Relaxed structures from a DFT study of the reaction MoO2Cl2* → MoO2Cl* + Cl* on Mo(321) precovered with 10.8 O per nm²

They can include metastable forms and reference structures, such as a clean host or a free molecule. Learned potentials proposed many of the starting structures, and made any amorphous part.

A slab (Mo66O12), relaxed in rev-vdW-DF2 with the first 30 atoms held:
78
Lattice="9.9571 0 0 -1.9914 11.1768 0 0 0 22.5" pbc="T T F"
Mo 0 0 6
Mo 7.966 1.863 6
Mo 5.974 3.726 6
Mo 3.983 5.588 6
Mo 1.991 7.451 6
Mo 0 9.314 6
Mo 2.987 0.532 6.841
Mo 0.996 2.395 6.841
Mo 8.961 4.258 6.841
Mo 6.97 6.121 6.841
Mo 4.978 7.983 6.841
Mo 2.987 9.846 6.841
Mo 5.974 1.065 7.683
Mo 3.983 2.927 7.683
Mo 1.991 4.79 7.683
Mo 0 6.653 7.683
Mo 7.966 8.516 7.683
Mo 5.974 10.379 7.683
Mo 8.961 1.597 8.525
Mo 6.97 3.46 8.525
Mo 4.978 5.322 8.525
Mo 2.987 7.185 8.525
Mo 0.996 9.048 8.525
Mo -0.996 10.911 8.525
Mo 3.983 0.266 9.366
Mo 1.991 2.129 9.366
Mo 0 3.992 9.366
Mo 7.966 5.854 9.366
Mo 5.974 7.717 9.366
Mo 3.983 9.58 9.366
Mo 6.956 0.815 10.213
Mo 4.978 2.664 10.21
Mo 3.006 4.515 10.189
Mo 1.023 6.385 10.195
Mo -0.993 8.245 10.197
Mo 6.968 10.115 10.196
Mo 5.997 5.04 11.031
Mo -0.009 1.311 11.069
Mo 7.955 3.176 11.06
Mo 4.019 6.926 11.069
Mo 2.009 8.796 11.062
Mo 0.006 10.641 11.059
Mo 4.968 0.038 11.936
Mo 2.97 1.88 11.907
Mo 0.969 3.701 11.885
Mo -0.978 5.592 11.915
Mo 6.993 7.467 11.935
Mo 4.976 9.348 11.903
Mo 2.047 6.024 12.672
Mo 0.086 7.952 12.703
Mo 7.981 9.788 12.744
Mo 7.952 0.488 12.769
Mo 5.964 2.488 12.829
Mo 4.029 4.295 12.751
Mo 5.018 6.713 13.477
Mo 0.848 1.094 13.626
Mo 8.842 3.027 13.598
Mo 7.001 4.947 13.551
Mo 3.003 8.627 13.605
Mo 0.944 10.462 13.61
O 1.325 7.153 14.21
O -0.703 9.051 14.249
O 7.217 1.671 14.274
Mo 3.657 1.77 14.313
Mo 1.745 3.587 14.331
O 7.216 10.928 14.262
Mo 5.76 0.043 14.537
Mo 5.744 9.314 14.513
Mo -0.018 5.681 14.628
Mo 7.883 7.58 14.635
O 2.251 0.555 15.049
O 0.199 2.427 15.003
O 4.393 7.901 14.964
O 2.339 9.913 15.027
O 8.021 5.667 15.159
O 1.15 4.835 15.769
O 4.925 10.531 15.823
O 7.034 8.534 15.908
